Relaxed structures from a DFT study of CoOCp adsorbed on Co(0001)

They can include metastable forms and reference structures, such as a clean host or a free molecule. Learned potentials proposed many of the starting structures, and made any amorphous part.

A slab (C5Co65H5O, net moment 105.1 μB), relaxed in rev-vdW-DF2 with the first 32 atoms held:
76
Lattice="9.913 0 0 -4.9565 8.5849 0 0 0 22.5" pbc="T T F"
Co 0 1.431 6
Co 2.478 1.431 6
Co 4.957 1.431 6
Co 7.435 1.431 6
Co -1.239 3.577 6
Co 1.239 3.577 6
Co 3.717 3.577 6
Co 6.196 3.577 6
Co -2.478 5.723 6
Co 0 5.723 6
Co 2.478 5.723 6
Co 4.957 5.723 6
Co -3.717 7.87 6
Co -1.239 7.87 6
Co 1.239 7.87 6
Co 3.717 7.87 6
Co 1.239 0.715 8.001
Co 3.717 0.715 8.001
Co 6.196 0.715 8.001
Co 8.674 0.715 8.001
Co 0 2.862 8.001
Co 2.478 2.862 8.001
Co 4.957 2.862 8.001
Co 7.435 2.862 8.001
Co -1.239 5.008 8.001
Co 1.239 5.008 8.001
Co 3.717 5.008 8.001
Co 6.196 5.008 8.001
Co -2.478 7.154 8.001
Co 0 7.154 8.001
Co 2.478 7.154 8.001
Co 4.957 7.154 8.001
Co 2.473 1.438 10.032
Co 4.959 1.442 10.032
Co 7.439 1.398 9.982
Co -1.228 3.567 10.047
Co 6.188 3.579 10.028
Co -2.487 5.716 10.048
Co 0.024 5.708 10.009
Co 2.481 5.708 10.03
Co -3.719 7.873 10.037
Co -1.239 7.863 10.025
Co 1.237 7.858 10.013
Co 3.731 7.86 10.021
Co -0.001 1.458 10.067
Co 1.23 3.574 10.085
Co 3.714 3.568 10.059
Co 4.963 5.709 10.058
Co 3.727 0.708 11.947
Co 6.185 0.663 11.941
Co 7.417 2.727 11.912
Co -1.198 5.09 11.949
Co 2.483 7.179 11.94
Co 1.221 0.716 11.979
Co 8.667 0.682 11.959
Co 2.504 2.83 12.014
Co 4.965 2.842 12.042
Co 3.693 5.039 11.988
Co 1.244 5.055 12.046
Co -2.484 7.177 11.976
Co -0.011 7.17 11.953
Co 4.962 7.155 11.973
Co 6.207 5.059 12.082
Co -0.046 2.855 12.208
O 6.274 3.616 13.327
Co -1.834 3.852 13.763
C 2.419 4.334 13.915
C 2.381 2.881 14.027
C 0.984 2.486 14.095
C 1.074 4.854 14.059
C 0.152 3.698 14.167
H 3.312 4.919 14.189
H 0.669 1.53 14.518
H 3.19 2.299 14.473
H 0.854 5.821 14.515
H -0.602 3.733 15.043

A slab (C5Co65H5O, net moment 104.1 μB), relaxed in rev-vdW-DF2 with the first 32 atoms held:
76
Lattice="9.913 0 0 -4.9565 8.5849 0 0 0 22.5" pbc="T T F"
Co 0 1.431 6
Co 2.478 1.431 6
Co 4.957 1.431 6
Co 7.435 1.431 6
Co -1.239 3.577 6
Co 1.239 3.577 6
Co 3.717 3.577 6
Co 6.196 3.577 6
Co -2.478 5.723 6
Co 0 5.723 6
Co 2.478 5.723 6
Co 4.957 5.723 6
Co -3.717 7.87 6
Co -1.239 7.87 6
Co 1.239 7.87 6
Co 3.717 7.87 6
Co 1.239 0.715 8.001
Co 3.717 0.715 8.001
Co 6.196 0.715 8.001
Co 8.674 0.715 8.001
Co 0 2.862 8.001
Co 2.478 2.862 8.001
Co 4.957 2.862 8.001
Co 7.435 2.862 8.001
Co -1.239 5.008 8.001
Co 1.239 5.008 8.001
Co 3.717 5.008 8.001
Co 6.196 5.008 8.001
Co -2.478 7.154 8.001
Co 0 7.154 8.001
Co 2.478 7.154 8.001
Co 4.957 7.154 8.001
Co 0.006 1.421 10.009
Co 2.487 1.428 10.034
Co 4.964 1.424 10.035
Co 7.44 1.431 10.034
Co 3.725 3.571 10.041
Co 6.206 3.569 10.043
Co -2.47 5.72 10.038
Co 2.481 5.715 10.044
Co 4.963 5.716 10.036
Co -3.712 7.864 10.031
Co -1.228 7.86 10.048
Co 1.241 7.859 10.048
Co 3.724 7.863 10.029
Co -1.227 3.579 10.057
Co 1.242 3.578 10.059
Co 0.008 5.722 10.05
Co 1.247 0.712 11.96
Co 3.723 0.719 11.974
Co 6.204 0.719 11.971
Co 8.675 0.708 11.956
Co 0.011 2.798 11.987
Co 2.491 2.857 11.991
Co 4.966 2.855 11.981
Co 7.446 2.861 12.001
Co -1.298 4.989 12.047
Co 3.73 4.999 11.98
Co 6.191 5.001 11.977
Co 4.96 7.148 11.977
Co -2.513 7.172 11.965
Co 0.004 7.213 12.044
Co 2.52 7.166 11.966
Co 1.303 4.974 12.068
O -0.008 5.704 13.237
Co -0.067 4.059 14.017
H 0.549 1.357 14.7
H 7.912 2.223 14.957
C 0.239 2.322 15.094
C -1.109 2.776 15.242
H 2.194 3.338 15.541
C 1.107 3.361 15.562
C -1.075 4.092 15.812
C 0.294 4.445 16.016
H -1.938 4.723 16.008
H 0.658 5.405 16.374

A slab (C5Co65H5O, net moment 105.1 μB), relaxed in rev-vdW-DF2 with the first 32 atoms held:
76
Lattice="9.913 0 0 -4.9565 8.5849 0 0 0 22.5" pbc="T T F"
Co 0 1.431 6
Co 2.478 1.431 6
Co 4.957 1.431 6
Co 7.435 1.431 6
Co -1.239 3.577 6
Co 1.239 3.577 6
Co 3.717 3.577 6
Co 6.196 3.577 6
Co -2.478 5.723 6
Co 0 5.723 6
Co 2.478 5.723 6
Co 4.957 5.723 6
Co -3.717 7.87 6
Co -1.239 7.87 6
Co 1.239 7.87 6
Co 3.717 7.87 6
Co 1.239 0.715 8.001
Co 3.717 0.715 8.001
Co 6.196 0.715 8.001
Co 8.674 0.715 8.001
Co 0 2.862 8.001
Co 2.478 2.862 8.001
Co 4.957 2.862 8.001
Co 7.435 2.862 8.001
Co -1.239 5.008 8.001
Co 1.239 5.008 8.001
Co 3.717 5.008 8.001
Co 6.196 5.008 8.001
Co -2.478 7.154 8.001
Co 0 7.154 8.001
Co 2.478 7.154 8.001
Co 4.957 7.154 8.001
Co 2.479 1.398 9.982
Co 4.959 1.44 10.033
Co 7.444 1.437 10.032
Co 1.23 3.565 10.045
Co 3.73 3.578 10.028
Co -2.479 5.707 10.029
Co -0.022 5.707 10.01
Co 2.488 5.715 10.047
Co -3.729 7.858 10.021
Co -1.237 7.857 10.012
Co 1.24 7.862 10.024
Co 3.719 7.872 10.037
Co 0.005 1.456 10.066
Co -1.227 3.573 10.086
Co 6.202 3.568 10.06
Co 4.951 5.707 10.059
Co 3.732 0.662 11.94
Co 6.192 0.707 11.947
Co 2.498 2.731 11.906
Co -2.484 7.18 11.94
Co 1.251 0.68 11.959
Co 8.696 0.714 11.978
Co 4.951 2.837 12.046
Co 7.41 2.828 12.015
Co 6.22 5.04 11.987
Co -1.246 5.054 12.049
Co 1.201 5.088 11.95
Co 0.009 7.167 11.953
Co 2.481 7.178 11.975
Co 4.947 7.153 11.972
Co 3.7 5.056 12.082
Co 0.05 2.854 12.205
O 3.643 3.613 13.329
Co 1.836 3.84 13.766
C -2.414 4.346 13.914
C 7.522 2.891 14.022
C -0.996 2.483 14.083
C -1.065 4.853 14.061
C -0.153 3.686 14.163
H 6.611 4.938 14.189
H -0.69 1.522 14.502
H 6.713 2.32 14.482
H -0.834 5.814 14.521
H 0.6 3.706 15.04

A slab (C5Co65H5O, net moment 104.1 μB), relaxed in rev-vdW-DF2 with the first 32 atoms held:
76
Lattice="9.913 0 0 -4.9565 8.5849 0 0 0 22.5" pbc="T T F"
Co 0 1.431 6
Co 2.478 1.431 6
Co 4.957 1.431 6
Co 7.435 1.431 6
Co -1.239 3.577 6
Co 1.239 3.577 6
Co 3.717 3.577 6
Co 6.196 3.577 6
Co -2.478 5.723 6
Co 0 5.723 6
Co 2.478 5.723 6
Co 4.957 5.723 6
Co -3.717 7.87 6
Co -1.239 7.87 6
Co 1.239 7.87 6
Co 3.717 7.87 6
Co 1.239 0.715 8.001
Co 3.717 0.715 8.001
Co 6.196 0.715 8.001
Co 8.674 0.715 8.001
Co 0 2.862 8.001
Co 2.478 2.862 8.001
Co 4.957 2.862 8.001
Co 7.435 2.862 8.001
Co -1.239 5.008 8.001
Co 1.239 5.008 8.001
Co 3.717 5.008 8.001
Co 6.196 5.008 8.001
Co -2.478 7.154 8.001
Co 0 7.154 8.001
Co 2.478 7.154 8.001
Co 4.957 7.154 8.001
Co 0.01 1.428 10.036
Co 2.489 1.427 10.041
Co 4.959 1.427 10.033
Co 7.444 1.428 10.029
Co -1.231 3.577 10.041
Co 1.248 3.576 10.043
Co 3.727 3.574 10.035
Co 6.206 3.581 10.048
Co 2.484 5.717 10.036
Co 4.97 5.719 10.048
Co -3.708 7.863 10.041
Co 1.251 7.868 10.009
Co 3.725 7.868 10.031
Co -2.474 5.718 10.051
Co 0.001 5.721 10.059
Co -1.235 7.858 10.057
Co 1.244 0.721 11.977
Co 3.721 0.713 11.993
Co 6.2 0.717 11.956
Co 8.682 0.715 11.977
Co 7.445 2.818 11.965
Co 0.014 2.853 11.979
Co 2.487 2.86 11.981
Co 4.958 2.853 11.972
Co 1.245 5.004 11.997
Co 3.716 5.002 11.973
Co 6.146 4.976 12.043
Co 2.487 7.15 11.96
Co 0.057 7.183 11.988
Co 4.925 7.175 11.966
Co -1.181 4.963 12.059
Co -2.483 7.214 12.057
O -2.463 5.731 13.238
Co -1.039 6.552 14.018
H 1.121 8.313 14.665
H 1.424 5.654 15.065
C 0.371 7.64 15.075
C 0.536 6.236 15.302
H 3.558 0.403 15.403
C -0.952 8 15.487
C -0.68 5.734 15.871
C -1.594 6.825 15.989
H -0.884 4.694 16.118
H -2.625 6.76 16.329

A slab (C5Co65H5O, net moment 105 μB), relaxed in rev-vdW-DF2 with the first 32 atoms held:
76
Lattice="9.913 0 0 -4.9565 8.5849 0 0 0 22.5" pbc="T T F"
Co 0 1.431 6
Co 2.478 1.431 6
Co 4.957 1.431 6
Co 7.435 1.431 6
Co -1.239 3.577 6
Co 1.239 3.577 6
Co 3.717 3.577 6
Co 6.196 3.577 6
Co -2.478 5.723 6
Co 0 5.723 6
Co 2.478 5.723 6
Co 4.957 5.723 6
Co -3.717 7.87 6
Co -1.239 7.87 6
Co 1.239 7.87 6
Co 3.717 7.87 6
Co 1.239 0.715 8.001
Co 3.717 0.715 8.001
Co 6.196 0.715 8.001
Co 8.674 0.715 8.001
Co 0 2.862 8.001
Co 2.478 2.862 8.001
Co 4.957 2.862 8.001
Co 7.435 2.862 8.001
Co -1.239 5.008 8.001
Co 1.239 5.008 8.001
Co 3.717 5.008 8.001
Co 6.196 5.008 8.001
Co -2.478 7.154 8.001
Co 0 7.154 8.001
Co 2.478 7.154 8.001
Co 4.957 7.154 8.001
Co -0.013 1.424 10.034
Co 2.494 1.43 10.05
Co 1.238 3.563 10.046
Co 3.699 3.574 10.025
Co 6.22 3.567 10.043
Co -2.477 5.723 10.022
Co 0 5.714 10.03
Co 2.472 5.719 10.024
Co 4.956 5.717 10.016
Co -3.714 7.858 10.009
Co -1.231 7.87 10.03
Co 1.238 7.853 9.998
Co 3.711 7.888 10.038
Co 4.962 1.423 10.052
Co 7.455 1.455 10.059
Co -1.245 3.564 10.072
Co 6.254 0.64 11.941
Co 1.237 0.673 11.916
Co 3.712 5.053 11.949
Co 0.014 2.841 11.999
Co 4.97 2.979 11.967
Co -1.241 5.043 11.957
Co 1.24 5.007 11.962
Co 6.196 5.052 11.959
Co 2.478 7.135 11.958
Co -2.472 7.162 11.958
Co 0.004 7.151 11.969
Co 4.961 7.153 11.953
Co 3.705 0.663 12.073
Co 8.659 0.68 12.08
Co 2.469 2.868 12.051
Co 7.401 2.922 12.216
O 3.783 2.11 13.31
Co 5.521 1.681 13.802
C -0.997 2.289 13.804
H 0.085 2.615 13.864
C 8.53 0.914 14.133
C 7.888 3.191 14.285
H 9.27 0.182 14.473
H -1.841 4.245 14.496
C 7.237 1.006 14.837
C 6.91 2.394 15.008
H 6.882 0.195 15.477
H 6.258 2.813 15.783
